Relaxed structures from a DFT study of Si on Zr's site next to interstitial O in ZrO2 (P21/c)

They can include metastable forms and reference structures, such as a clean host or a free molecule. Learned potentials proposed many of the starting structures, and made any amorphous part.

A periodic cell (O97SiZr47, charge +1, net moment 1 μB), relaxed in HSE06:
145
Lattice="-4.2653 -10.3944 -5.2491 4.2653 -10.3944 5.2491 -11.1837 5.1972 5.2491" pbc="T T T"
Zr -3.352 -10.171 -3.718
O -4.922 -9.06 -2.741
O -4.473 -11.72 -2.481
O -4.486 -6.517 -2.469
O -2.57 -4.259 -1.871
O -2.616 -14.709 -1.834
O -7.747 -9.475 -1.814
O -2.578 -9.476 -1.844
Zr -6.042 -10.607 -1.5
Zr -6.062 -5.403 -1.518
Zr -3.811 -13.211 -1.095
Zr -8.945 -7.997 -1.088
Zr -3.819 -8.022 -1.08
O -2.121 -17.295 -0.758
O -7.26 -12.082 -0.773
O -2.085 -12.1 -0.792
O -12.387 -6.898 -0.762
O -2.123 -6.872 -0.771
O -7.271 -6.851 -0.727
O -5.356 -3.918 -0.159
O -0.21 -19.524 -0.147
O -0.275 -14.36 -0.119
O -5.391 -14.324 -0.125
O -10.501 -9.145 -0.115
O -5.394 -9.112 -0.095
O -0.199 -9.142 -0.138
O -10.537 -3.922 -0.138
O -0.218 -3.946 -0.106
O -4.931 -11.655 0.133
O -10.054 -6.443 0.131
O -4.934 -6.474 0.2
O -8.197 -3.466 0.691
O -3.031 -3.504 0.748
O -3.054 -13.888 0.786
O -3.027 -8.709 0.763
O -13.326 -3.511 0.772
O -8.231 -8.609 0.868
Zr -6.508 -2.321 1.017
Zr -1.338 -17.971 1.114
Zr -6.512 -12.769 1.085
Zr -1.366 -12.756 1.114
Zr -11.624 -7.566 1.101
Zr -1.332 -7.587 1.091
Zr -11.639 -2.377 1.095
Zr -1.341 -2.366 1.116
Zr -6.542 -7.495 1.184
Zr -4.256 -15.375 1.52
Zr 0.906 -15.37 1.529
Zr -9.405 -10.193 1.524
Zr 0.922 -10.196 1.514
Zr -4.272 -10.129 1.543
Zr -4.211 -4.968 1.498
Zr 0.887 -4.98 1.532
Zr -9.389 -4.925 1.473
Zr -4.241 0.222 1.53
O -7.7 -11.268 1.82
O -2.566 -11.269 1.82
O -12.813 -6.089 1.846
O -7.702 -0.912 1.843
O -2.556 -16.509 1.855
O -2.573 -6.133 1.855
O -7.569 -5.834 1.868
O -2.552 -0.908 1.868
O -5.88 -3.835 2.401
O -5.83 -14.245 2.489
O -0.66 -14.248 2.489
O -11.016 -9.081 2.508
O -0.654 -9.06 2.485
O -5.819 -8.942 2.535
O -10.883 -3.874 2.51
O -0.669 -3.861 2.503
O -5.809 1.334 2.501
O -10.53 -11.742 2.743
O -5.395 -11.685 2.738
O -0.227 -11.71 2.727
O -0.23 -6.529 2.744
O -10.516 -1.336 2.747
O -5.362 -1.337 2.725
O -5.359 -16.922 2.753
O -10.456 -6.542 2.76
O -5.526 -6.251 2.953
Si -6.841 -4.964 3.279
O -3.458 -4.236 3.34
O -8.389 -4.098 3.262
O -8.653 -14.714 3.386
O -3.484 -14.671 3.381
O -8.712 -9.559 3.429
O 1.687 -9.466 3.362
O -3.501 -9.431 3.393
O -8.613 0.918 3.395
Zr -6.943 -15.807 3.714
Zr -12.114 -10.66 3.735
Zr -6.955 -10.612 3.74
Zr -1.809 -10.558 3.693
Zr -12.073 -5.419 3.727
Zr -1.789 -5.416 3.724
Zr -12.082 -0.237 3.737
Zr -6.916 -0.213 3.715
O -7.913 -7.276 4.034
Zr -9.827 -13.237 4.12
Zr -4.708 -13.192 4.108
Zr 0.463 -13.194 4.123
Zr -9.985 -8.112 4.128
Zr 0.456 -8.022 4.145
Zr -9.791 -2.816 4.135
Zr -4.68 -2.828 4.119
Zr -4.765 -7.921 4.2
Zr -9.82 2.368 4.192
O -3.007 -12.046 4.422
O -7.849 -6.027 4.401
O -8.132 -12.105 4.455
O 2.156 -12.06 4.485
O -3.033 -6.839 4.488
O -8.158 -1.635 4.496
O -6.212 -4.185 4.793
O -1.107 -9.108 5.116
O -6.299 -9.174 5.158
O -0.661 -11.63 5.344
O -10.959 -11.67 5.383
O -5.809 -11.671 5.366
O -10.927 -6.495 5.353
O -0.664 -6.464 5.365
O -10.945 -1.285 5.369
O -5.817 -1.319 5.367
O -10.953 3.926 5.417
O -5.742 -6.701 5.627
O -9.096 -8.675 5.98
O -3.899 -8.744 6.001
O 1.239 -8.722 6.022
O -9.035 -3.556 5.963
O -3.993 -3.501 6.009
O -9.055 1.68 6.053
Zr -2.229 -7.585 6.341
Zr -7.405 -2.37 6.343
Zr -7.335 -7.657 6.479
Zr -5.145 -5.051 6.71
Zr -5.113 -10.185 6.764
O -8.576 -11.294 7.087
O -8.588 -6.162 7.091
O -3.423 -6.109 7.101
O -8.614 -0.964 7.117
O -6.69 -3.892 7.647
O -6.687 -9.078 7.79
O -6.275 -6.547 8.091
Zr -7.819 -5.42 8.983

A periodic cell (O97SiZr47), relaxed in HSE06:
145
Lattice="-4.2653 -10.3944 -5.2491 4.2653 -10.3944 5.2491 -11.1837 5.1972 5.2491" pbc="T T T"
Zr -3.379 -10.176 -3.754
O -4.939 -9.057 -2.753
O -4.478 -11.693 -2.5
O -4.474 -6.547 -2.477
O -2.52 -14.607 -1.865
O -7.746 -9.48 -1.855
O -2.583 -9.46 -1.94
O -2.64 -4.392 -1.723
Zr -6.062 -10.62 -1.536
Zr -6.045 -5.418 -1.526
Zr -3.796 -13.222 -1.114
Zr -3.816 -8.057 -1.128
Zr -8.948 -8.01 -1.103
O -2.063 -17.287 -0.782
O -7.259 -12.105 -0.804
O -2.127 -12.045 -0.757
O -12.424 -6.882 -0.777
O -7.229 -6.891 -0.774
O -1.964 -7.158 -0.568
O -0.24 -19.517 -0.136
O -5.372 -14.364 -0.136
O -0.212 -14.307 -0.121
O -10.51 -9.127 -0.138
O -5.336 -9.131 -0.121
O -0.345 -9.065 -0.113
O -10.528 -3.933 -0.117
O -5.396 -3.938 -0.117
O -0.268 -3.923 -0.101
O -4.951 -11.689 0.127
O -10.074 -6.468 0.128
O -4.862 -6.484 0.141
O -2.918 -9.048 0.623
O -13.329 -3.532 0.743
O -3.031 -13.92 0.765
O -8.171 -8.71 0.774
Si -1.524 -8.18 0.823
O -8.195 -3.504 0.789
O -3.111 -3.406 0.825
Zr -1.341 -17.962 1.093
Zr -6.51 -12.8 1.093
Zr -1.338 -12.773 1.091
Zr -11.656 -7.601 1.086
Zr -6.48 -7.579 1.108
Zr -11.65 -2.384 1.115
Zr -6.505 -2.351 1.107
Zr -1.339 -2.372 1.108
Zr -4.249 -15.375 1.524
Zr -4.289 -10.258 1.549
Zr -9.388 -10.18 1.521
Zr 0.9 -10.149 1.505
O -2.265 -5.677 1.547
Zr -9.399 -4.982 1.538
Zr 0.863 -5.027 1.527
Zr -4.305 -4.927 1.499
Zr -4.238 0.245 1.486
Zr 0.923 -15.392 1.567
O -2.535 -16.486 1.849
O -12.866 -6.132 1.841
O -7.692 -6.112 1.847
O -7.707 -0.897 1.845
O -2.534 -0.863 1.818
O -2.604 -11.399 1.903
O -7.694 -11.315 1.85
O -2.245 -7.043 1.935
O -12.895 -0.996 1.978
O -0.754 -8.947 2.255
O -5.815 -14.262 2.5
O -0.644 -14.25 2.508
O -10.942 -9.065 2.491
O -5.821 -9.067 2.498
O -10.964 -3.866 2.516
O -5.842 -3.852 2.498
O -0.648 -3.788 2.526
O -5.805 1.336 2.474
O -10.493 -11.726 2.747
O -0.226 -11.692 2.734
O -10.526 -6.542 2.743
O -5.344 -6.517 2.736
O -10.519 -1.33 2.733
O -5.358 -1.328 2.734
O -5.368 -16.919 2.766
O -5.375 -11.739 2.761
O -0.009 -6.317 2.944
O -8.628 -14.659 3.385
O -3.475 -14.679 3.409
O -8.626 -9.483 3.41
O -3.482 -9.474 3.363
O 1.586 -9.489 3.386
O -8.645 -4.314 3.42
O -3.503 -4.327 3.377
O -8.619 0.919 3.391
Zr -6.944 -15.818 3.735
Zr -12.075 -10.59 3.713
Zr -6.939 -10.611 3.741
Zr -1.807 -10.62 3.713
Zr -12.107 -5.435 3.677
Zr -6.949 -5.422 3.736
Zr -1.738 -5.43 3.693
Zr -6.918 -0.212 3.711
Zr -12.085 -0.303 3.852
Zr -9.844 -13.207 4.147
Zr -4.67 -8.003 4.149
Zr 0.458 -7.932 4.112
Zr -4.69 -2.836 4.13
Zr -4.695 -13.223 4.162
Zr 0.462 -13.201 4.153
Zr -9.839 -8.017 4.154
Zr -9.833 -2.759 4.154
Zr -9.858 2.357 4.162
O 2.155 -12.098 4.436
O -8.094 -1.72 4.431
O -3.014 -12.057 4.494
O -8.164 -12.049 4.511
O -8.143 -6.905 4.481
O -3.026 -6.828 4.506
O -1.101 -9.113 5.046
O -6.261 -9.125 5.136
O -6.257 -3.941 5.122
O -10.802 -1.224 5.313
O -5.819 -11.662 5.38
O -0.67 -11.65 5.357
O -10.937 -11.648 5.397
O -5.815 -6.47 5.377
O -0.668 -6.486 5.416
O -10.96 -6.42 5.352
O -5.793 -1.265 5.369
O -10.976 3.934 5.357
O -3.916 -8.72 6.005
O 1.214 -8.664 6.017
O -9.086 -3.501 6.004
O -3.926 -3.523 6.009
O -9.079 1.676 6.006
O -9.07 -8.72 6.073
Zr -2.239 -7.564 6.347
Zr -7.368 -2.369 6.343
Zr -7.372 -7.585 6.369
Zr -5.15 -10.168 6.784
Zr -5.142 -4.984 6.773
O -8.588 -6.088 7.082
O -3.45 -6.117 7.118
O -8.547 -0.894 7.079
O -6.719 -3.864 7.745
O -6.72 -9.08 7.782
O -6.266 -6.53 7.999
Zr -7.843 -5.409 8.957

A periodic cell (O97SiZr47), relaxed in HSE06:
145
Lattice="-4.2653 -10.3944 -5.2491 4.2653 -10.3944 5.2491 -11.1837 5.1972 5.2491" pbc="T T T"
Zr -3.38 -10.183 -3.755
O -4.945 -9.061 -2.757
O -4.479 -11.687 -2.498
O -4.473 -6.542 -2.485
O -2.527 -14.612 -1.876
O -7.741 -9.479 -1.854
O -2.594 -9.485 -1.942
O -2.645 -4.378 -1.742
Zr -6.052 -10.615 -1.529
Zr -6.044 -5.421 -1.527
Zr -3.801 -13.218 -1.111
Zr -3.81 -8.066 -1.125
Zr -8.948 -8.012 -1.102
O -2.063 -17.292 -0.779
O -7.252 -12.098 -0.798
O -2.125 -12.058 -0.761
O -12.424 -6.893 -0.778
O -7.232 -6.89 -0.774
O -2.028 -7.119 -0.679
O -0.332 -9.113 -0.167
O -0.23 -19.53 -0.135
O -5.375 -14.358 -0.134
O -0.215 -14.317 -0.122
O -10.507 -9.132 -0.137
O -5.315 -9.129 -0.112
O -0.222 -4.02 -0.101
O -10.527 -3.935 -0.125
O -5.395 -3.934 -0.12
O -4.931 -11.672 0.13
O -10.078 -6.473 0.129
O -4.873 -6.474 0.139
O 0.072 -6.695 0.321
O -2.827 -8.952 0.638
O -13.33 -3.523 0.749
O -3.03 -13.922 0.763
O -8.167 -8.711 0.774
Si -1.351 -7.983 0.758
O -8.192 -3.511 0.778
O -3.122 -3.385 0.822
Zr -1.344 -17.967 1.093
Zr -6.49 -12.78 1.1
Zr -1.336 -12.777 1.09
Zr -11.666 -7.614 1.086
Zr -6.479 -7.573 1.111
Zr -11.66 -2.381 1.12
Zr -6.509 -2.356 1.113
Zr -1.348 -2.367 1.116
Zr -4.252 -15.377 1.524
Zr 0.911 -15.386 1.548
Zr -9.386 -10.179 1.522
Zr -4.209 -10.189 1.517
Zr 0.891 -10.148 1.507
O -2.244 -5.59 1.53
Zr -9.403 -4.985 1.521
Zr -4.302 -4.927 1.493
Zr -4.237 0.248 1.49
Zr 0.838 -5.055 1.564
O -2.538 -16.489 1.85
O -7.693 -11.311 1.848
O -12.869 -6.138 1.827
O -7.694 -6.111 1.849
O -2.532 -0.869 1.824
O -2.581 -11.381 1.895
O -2.256 -6.964 1.889
O -7.728 -0.923 1.87
O -0.645 -8.834 2.233
O -5.815 -14.257 2.499
O -0.647 -14.239 2.507
O -10.944 -9.072 2.492
O -5.797 -9.055 2.494
O -10.958 -3.862 2.493
O -5.842 -3.85 2.496
O -0.641 -3.771 2.525
O -5.806 1.331 2.474
O -10.505 -11.725 2.742
O -0.226 -11.674 2.745
O -10.528 -6.543 2.743
O -5.347 -6.508 2.738
O -5.366 -1.327 2.743
O -5.37 -16.92 2.775
O -5.361 -11.724 2.766
O -10.539 -1.31 2.843
O -0.021 -6.274 3.008
O -8.631 -14.669 3.391
O -3.473 -14.673 3.405
O -8.62 -9.482 3.405
O -3.457 -9.454 3.356
O 1.606 -9.496 3.393
O -8.642 -4.297 3.406
O -3.515 -4.324 3.381
O -8.608 0.934 3.381
Zr -6.946 -15.823 3.738
Zr -12.081 -10.597 3.714
Zr -6.926 -10.611 3.734
Zr -1.813 -10.623 3.726
Zr -12.113 -5.448 3.679
Zr -6.942 -5.421 3.734
Zr -1.759 -5.425 3.703
Zr -6.927 -0.219 3.719
Zr -12.145 -0.305 3.852
Zr -9.841 -13.207 4.144
Zr -4.675 -8.003 4.146
Zr 0.454 -7.941 4.098
Zr -4.685 -2.83 4.138
Zr -4.699 -13.221 4.155
Zr 0.454 -13.187 4.154
Zr -9.836 -8.016 4.152
Zr -9.84 -2.812 4.158
Zr -9.855 2.347 4.164
O 2.168 -12.116 4.435
O -8.15 -12.062 4.493
O -3.017 -12.046 4.5
O -8.143 -6.896 4.476
O -3.029 -6.832 4.506
O -8.174 -1.662 4.484
O -1.1 -9.116 5.041
O -6.26 -9.125 5.13
O -6.261 -3.932 5.118
O -10.936 -11.653 5.39
O -5.824 -11.665 5.415
O -0.672 -11.65 5.365
O -5.813 -6.465 5.374
O -0.679 -6.492 5.437
O -10.959 -6.442 5.359
O -5.813 -1.27 5.367
O -10.977 3.904 5.363
O -3.914 -8.737 5.998
O 1.213 -8.673 6.014
O -9.065 -3.538 5.99
O -3.922 -3.512 6.017
O -9.077 1.648 6.006
O -9.075 -8.713 6.065
Zr -7.376 -2.372 6.347
Zr -7.373 -7.578 6.369
Zr -2.24 -7.567 6.352
Zr -5.155 -10.16 6.794
Zr -5.136 -4.979 6.773
O -8.588 -6.096 7.088
O -3.449 -6.118 7.117
O -8.587 -0.926 7.098
O -8.612 -11.351 7.181
O -6.714 -3.863 7.745
O -6.717 -9.064 7.774
O -6.257 -6.526 8
Zr -7.837 -5.415 8.953

A periodic cell (O97SiZr47, charge -2), relaxed in HSE06:
145
Lattice="-4.2653 -10.3944 -5.2491 4.2653 -10.3944 5.2491 -11.1837 5.1972 5.2491" pbc="T T T"
Zr -3.394 -10.195 -3.749
O -4.891 -9.031 -2.779
O -4.471 -11.702 -2.492
O -4.549 -6.497 -2.53
O -7.739 -9.482 -1.858
O -2.543 -14.632 -1.834
O -2.595 -9.506 -1.819
O -2.548 -4.409 -1.802
Zr -6.016 -10.569 -1.51
Zr -6.041 -5.392 -1.548
Zr -3.519 -7.836 -1.242
Zr -3.784 -13.208 -1.087
Zr -8.938 -8.004 -1.1
O -2.076 -17.271 -0.786
O -7.243 -12.079 -0.782
O -2.095 -12.087 -0.783
O -12.404 -6.94 -0.808
O -7.227 -6.884 -0.788
O -0.297 -19.552 -0.169
O -1.814 -7.016 -0.197
O -0.215 -14.359 -0.128
O -5.369 -14.322 -0.077
O -10.513 -9.126 -0.145
O -5.386 -9.137 -0.115
O -10.535 -3.962 -0.107
O -5.369 -3.937 -0.112
O -0.273 -3.919 -0.064
O -4.935 -11.671 0.14
O -10.08 -6.471 0.127
O -4.821 -6.451 0.089
O -13.402 -3.532 0.728
O -3.037 -13.887 0.8
O -8.189 -8.668 0.792
O -3.15 -8.667 0.835
O -3.018 -3.566 0.757
O -8.184 -3.502 0.777
Zr -1.334 -17.953 1.094
Zr -1.311 -12.789 1.114
Zr -6.525 -12.745 1.138
Zr -11.654 -7.585 1.09
Zr -6.439 -7.594 1.071
Zr -6.489 -2.379 1.095
Zr -1.339 -2.39 1.113
Zr -11.778 -2.335 1.084
Si -1.937 -7.694 1.319
Zr 0.862 -10.092 1.434
Zr 1.201 -15.541 1.52
Zr -9.388 -10.158 1.518
Zr -9.403 -4.965 1.52
Zr -4.254 -4.989 1.536
Zr 0.895 -5.005 1.544
Zr -4.227 0.229 1.48
Zr -4.259 -15.348 1.558
Zr -4.349 -10.212 1.555
O -2.577 -16.486 1.831
O -2.572 -11.281 1.829
O -7.683 -11.226 1.838
O -12.844 -6.084 1.805
O -7.669 -6.099 1.817
O -7.694 -0.893 1.814
O -2.536 -0.887 1.814
O -2.568 -6.354 2.039
O -0.893 -8.637 2.223
O -5.855 -14.255 2.527
O -0.638 -14.215 2.535
O -5.859 -9.05 2.539
O -10.969 -9.049 2.484
O -5.786 -3.877 2.481
O -10.954 -3.843 2.468
O -0.692 -3.816 2.538
O -5.794 1.319 2.469
O -13.245 -1.632 2.642
O -10.482 -11.725 2.73
O -0.24 -11.632 2.726
O -10.508 -6.532 2.747
O -5.348 -6.53 2.734
O -10.576 -1.315 2.695
O -5.349 -1.346 2.727
O -5.382 -16.926 2.775
O -5.385 -11.718 2.767
O -0.082 -6.298 2.932
O 1.496 -9.457 3.348
O -8.741 -14.848 3.419
O -3.499 -14.673 3.414
O -3.507 -9.48 3.406
O -8.612 -4.306 3.393
O -3.45 -4.292 3.376
O -8.642 0.885 3.409
O -8.709 -9.519 3.469
Zr -6.959 -15.821 3.742
Zr -12.049 -10.59 3.724
Zr -1.847 -10.644 3.72
Zr -12.057 -5.419 3.706
Zr -6.948 -5.434 3.706
Zr -6.923 -0.219 3.695
Zr -1.745 -5.415 3.801
Zr -7.076 -10.653 3.885
Zr -11.991 -0.33 3.873
Zr -9.863 -13.26 4.085
Zr 0.468 -13.253 4.105
Zr 0.444 -7.901 4.127
Zr -9.842 -2.8 4.136
Zr -4.67 -2.815 4.14
Zr -4.758 -13.204 4.169
O -7.999 -12.446 4.189
Zr -9.878 -7.995 4.185
Zr -4.711 -8.02 4.17
Zr -9.868 2.359 4.165
O 2.14 -12.1 4.416
O -8.039 -1.751 4.395
O -2.993 -12.094 4.458
O -8.128 -6.931 4.452
O -3.018 -6.866 4.538
O -1.101 -9.126 5.034
O -11.265 -4.036 5.009
O -6.233 -3.94 5.098
O -6.255 -9.098 5.17
O -10.612 -1.123 5.247
O -10.903 -11.722 5.362
O -5.761 -11.697 5.377
O -0.651 -11.678 5.357
O -10.971 -6.483 5.369
O -5.822 -6.47 5.375
O -0.682 -6.467 5.433
O -5.761 -1.248 5.358
O -10.985 3.922 5.367
O -8.179 -10.797 5.951
O -3.93 -8.726 6.039
O 1.208 -8.664 6.015
O -9.051 -3.454 6.019
O -9.096 1.715 6.035
O -3.938 -3.495 6.053
O -9.216 -8.493 6.172
Zr -7.357 -2.351 6.315
Zr -7.42 -7.583 6.375
Zr -2.253 -7.585 6.363
Zr -5.186 -10.191 6.779
Zr -5.153 -5.005 6.758
O -8.592 -5.978 7.018
O -3.44 -6.109 7.09
O -8.525 -0.87 7.078
O -6.729 -3.853 7.716
O -6.724 -9.071 7.815
O -6.326 -6.54 7.996
Zr -7.898 -5.398 8.931

A periodic cell (O97SiZr47, charge +1, net moment 1 μB), relaxed in DD-r2SCAN (20.6% exact exchange):
145
Lattice="-4.2734 -10.3983 -5.2344 4.2734 -10.3983 5.2344 -11.1317 5.1992 5.2344" pbc="T T T"
Zr -3.359 -10.182 -3.706
O -4.928 -9.063 -2.724
O -4.464 -11.728 -2.48
O -4.474 -6.521 -2.469
O -2.583 -4.279 -1.852
O -2.63 -14.738 -1.812
O -7.75 -9.502 -1.788
O -2.595 -9.502 -1.819
Zr -6.032 -10.608 -1.495
Zr -6.05 -5.402 -1.513
Zr -3.805 -13.214 -1.093
Zr -8.927 -7.997 -1.086
Zr -3.817 -8.02 -1.075
O -2.101 -17.325 -0.773
O -7.229 -12.112 -0.79
O -2.066 -12.13 -0.81
O -12.341 -6.923 -0.778
O -2.105 -6.897 -0.788
O -7.241 -6.875 -0.738
O -0.218 -19.534 -0.137
O -0.279 -14.367 -0.114
O -5.384 -14.333 -0.118
O -10.48 -9.151 -0.11
O -5.391 -9.118 -0.086
O -0.208 -9.148 -0.132
O -0.226 -3.951 -0.1
O -10.515 -3.927 -0.131
O -5.35 -3.924 -0.15
O -4.911 -11.66 0.127
O -10.02 -6.445 0.123
O -4.914 -6.478 0.196
O -8.187 -3.449 0.708
O -3.058 -13.875 0.802
O -3.032 -8.693 0.779
O -13.301 -3.491 0.79
O -3.037 -3.487 0.766
O -8.225 -8.592 0.886
Zr -6.484 -2.331 1.015
Zr -1.328 -17.985 1.111
Zr -6.491 -12.782 1.082
Zr -1.357 -12.769 1.111
Zr -11.586 -7.575 1.097
Zr -1.323 -7.597 1.087
Zr -11.6 -2.385 1.091
Zr -1.333 -2.374 1.114
Zr -6.523 -7.505 1.186
Zr -4.239 -15.388 1.515
Zr 0.909 -15.381 1.523
Zr -9.374 -10.205 1.518
Zr 0.923 -10.207 1.512
Zr -4.257 -10.142 1.537
Zr -4.199 -4.977 1.498
Zr 0.891 -4.991 1.527
Zr -9.358 -4.936 1.47
Zr -4.225 0.215 1.525
O -2.527 -16.498 1.834
O -2.535 -11.255 1.795
O -7.653 -11.249 1.793
O -12.755 -6.072 1.823
O -2.544 -6.117 1.832
O -7.659 -0.895 1.82
O -2.523 -0.889 1.847
O -7.528 -5.823 1.85
O -5.863 -3.835 2.407
O -5.813 -14.252 2.488
O -0.657 -14.254 2.489
O -10.982 -9.083 2.506
O -0.65 -9.064 2.483
O -5.8 -8.95 2.533
O -10.851 -3.877 2.509
O -0.663 -3.863 2.502
O -5.791 1.334 2.499
O -5.329 -16.933 2.738
O -10.481 -11.751 2.726
O -5.363 -11.696 2.725
O -0.21 -11.72 2.715
O -10.406 -6.545 2.746
O -0.212 -6.536 2.731
O -10.468 -1.341 2.733
O -5.329 -1.342 2.712
O -5.498 -6.252 2.944
Si -6.816 -4.966 3.275
O -3.449 -4.259 3.349
O -8.362 -4.124 3.269
O -8.633 -14.742 3.395
O -3.478 -14.701 3.39
O -8.689 -9.587 3.435
O -3.493 -9.46 3.401
O 1.681 -9.49 3.371
O -8.592 0.896 3.403
Zr -6.91 -15.809 3.703
Zr -12.063 -10.662 3.723
Zr -6.918 -10.612 3.728
Zr -1.789 -10.561 3.683
Zr -12.025 -5.417 3.717
Zr -1.768 -5.415 3.713
Zr -12.032 -0.234 3.726
Zr -6.882 -0.21 3.704
O -7.861 -7.305 3.981
Zr -9.785 -13.237 4.109
Zr -4.68 -13.195 4.097
Zr 0.475 -13.196 4.114
Zr -9.94 -8.111 4.115
Zr 0.469 -8.022 4.134
Zr -9.751 -2.817 4.123
Zr -4.655 -2.827 4.108
Zr -4.734 -7.924 4.185
Zr -9.779 2.373 4.18
O -8.075 -12.134 4.422
O -2.965 -12.076 4.39
O -7.801 -6.063 4.377
O 2.181 -12.086 4.459
O -2.994 -6.863 4.457
O -8.102 -1.659 4.466
O -6.193 -4.192 4.791
O -6.268 -9.179 5.147
O -1.092 -9.116 5.106
O -5.765 -11.674 5.345
O -0.632 -11.635 5.325
O -10.87 -6.496 5.333
O -0.635 -6.467 5.344
O -10.886 -1.286 5.348
O -5.772 -1.317 5.344
O -10.897 -11.674 5.361
O -10.894 3.927 5.396
O -5.705 -6.701 5.599
O -9.057 -8.659 5.971
O -3.879 -8.732 6
O 1.243 -8.706 6.025
O -8.999 -3.548 5.96
O -3.978 -3.484 6.011
O -9.021 1.698 6.053
Zr -2.198 -7.595 6.324
Zr -7.355 -2.383 6.32
Zr -7.291 -7.661 6.459
Zr -5.077 -10.196 6.745
Zr -5.11 -5.06 6.693
O -8.508 -11.276 7.046
O -8.526 -6.151 7.063
O -3.375 -6.093 7.062
O -8.546 -0.951 7.079
O -6.652 -3.895 7.635
O -6.645 -9.078 7.773
O -6.218 -6.549 8.06
Zr -7.76 -5.418 8.959

A periodic cell (O97SiZr47), relaxed in DD-r2SCAN (20.6% exact exchange):
145
Lattice="-4.2734 -10.3983 -5.2344 4.2734 -10.3983 5.2344 -11.1317 5.1992 5.2344" pbc="T T T"
Zr -3.385 -10.186 -3.743
O -4.943 -9.061 -2.739
O -4.469 -11.7 -2.497
O -4.467 -6.553 -2.476
O -2.594 -9.479 -1.92
O -2.533 -14.63 -1.842
O -7.747 -9.507 -1.83
O -2.659 -4.414 -1.698
Zr -6.049 -10.62 -1.531
Zr -6.033 -5.417 -1.521
Zr -3.794 -13.222 -1.109
Zr -3.81 -8.056 -1.123
Zr -8.929 -8.01 -1.099
O -2.048 -17.316 -0.799
O -7.225 -12.135 -0.823
O -2.114 -12.064 -0.767
O -12.378 -6.904 -0.79
O -7.197 -6.916 -0.789
O -1.952 -7.172 -0.572
O -0.249 -19.528 -0.129
O -5.366 -14.374 -0.13
O -0.22 -14.316 -0.114
O -10.488 -9.134 -0.131
O -5.328 -9.137 -0.115
O -0.351 -9.071 -0.102
O -10.506 -3.937 -0.109
O -5.386 -3.945 -0.109
O -0.273 -3.925 -0.094
O -4.931 -11.692 0.122
O -10.037 -6.47 0.123
O -4.839 -6.489 0.137
O -2.916 -9.036 0.635
O -3.036 -13.907 0.781
O -8.16 -8.695 0.79
Si -1.521 -8.182 0.827
O -13.303 -3.517 0.757
O -8.183 -3.487 0.807
O -3.113 -3.389 0.841
Zr -1.335 -17.977 1.09
Zr -6.486 -12.813 1.09
Zr -1.331 -12.784 1.09
Zr -11.618 -7.61 1.084
Zr -6.457 -7.588 1.106
Zr -11.612 -2.391 1.114
Zr -6.48 -2.36 1.105
Zr -1.331 -2.379 1.107
Zr -4.234 -15.387 1.52
Zr -4.275 -10.265 1.545
Zr -9.358 -10.191 1.516
Zr 0.9 -10.158 1.501
O -2.23 -5.658 1.513
Zr -9.368 -4.99 1.534
Zr 0.867 -5.031 1.522
Zr -4.281 -4.941 1.494
Zr -4.224 0.238 1.483
Zr 0.921 -15.404 1.563
O -2.507 -16.473 1.827
O -7.651 -11.303 1.826
O -12.808 -6.115 1.82
O -7.648 -6.094 1.824
O -7.664 -0.881 1.825
O -2.503 -0.842 1.794
O -2.579 -11.387 1.886
O -2.234 -7.025 1.916
O -12.843 -0.983 1.963
O -0.757 -8.943 2.258
O -5.797 -14.268 2.499
O -0.642 -14.254 2.508
O -10.908 -9.068 2.491
O -5.803 -9.071 2.498
O -10.93 -3.867 2.515
O -5.818 -3.857 2.496
O -0.642 -3.789 2.527
O -5.787 1.335 2.475
O -10.447 -11.734 2.733
O -0.209 -11.699 2.721
O -10.479 -6.548 2.731
O -5.314 -6.525 2.725
O -10.475 -1.335 2.725
O -5.324 -1.333 2.72
O -5.335 -16.929 2.753
O -5.345 -11.748 2.751
O 0.002 -6.327 2.925
O -8.605 -14.684 3.392
O -3.467 -14.705 3.418
O -8.605 -9.509 3.417
O -3.471 -9.489 3.368
O 1.576 -9.516 3.396
O -3.49 -4.355 3.378
O -8.626 -4.339 3.432
O -8.597 0.897 3.402
Zr -6.909 -15.82 3.726
Zr -12.026 -10.591 3.704
Zr -6.905 -10.612 3.731
Zr -1.786 -10.618 3.702
Zr -12.056 -5.431 3.668
Zr -6.914 -5.421 3.726
Zr -1.719 -5.433 3.681
Zr -6.883 -0.21 3.701
Zr -12.041 -0.299 3.848
Zr -9.804 -13.208 4.136
Zr 0.473 -13.202 4.142
Zr -9.797 -8.017 4.142
Zr -4.645 -8.002 4.141
Zr 0.468 -7.934 4.099
Zr -9.792 -2.758 4.145
Zr -4.661 -2.836 4.116
Zr -4.668 -13.224 4.152
Zr -9.817 2.363 4.15
O 2.181 -12.127 4.405
O -8.041 -1.743 4.401
O -8.112 -12.073 4.484
O -2.975 -12.08 4.468
O -8.087 -6.932 4.451
O -2.991 -6.847 4.487
O -1.088 -9.118 5.041
O -6.233 -9.132 5.129
O -6.227 -3.945 5.113
O -0.64 -11.654 5.335
O -10.902 -6.422 5.332
O -5.748 -1.267 5.346
O -10.748 -1.223 5.298
O -10.919 3.936 5.338
O -10.882 -11.652 5.376
O -5.776 -11.666 5.362
O -5.773 -6.473 5.359
O -0.641 -6.488 5.393
O -3.899 -8.707 6.008
O 1.215 -8.649 6.019
O -9.051 -3.482 6.008
O -3.906 -3.509 6.006
O -9.045 1.698 6.007
O -9.038 -8.706 6.075
Zr -2.207 -7.574 6.331
Zr -7.323 -2.376 6.325
Zr -7.327 -7.595 6.354
Zr -5.113 -10.18 6.768
Zr -5.103 -4.993 6.755
O -8.524 -6.07 7.044
O -8.48 -0.874 7.041
O -3.401 -6.103 7.086
O -6.678 -3.865 7.729
O -6.682 -9.085 7.768
O -6.213 -6.536 7.973
Zr -7.788 -5.407 8.933
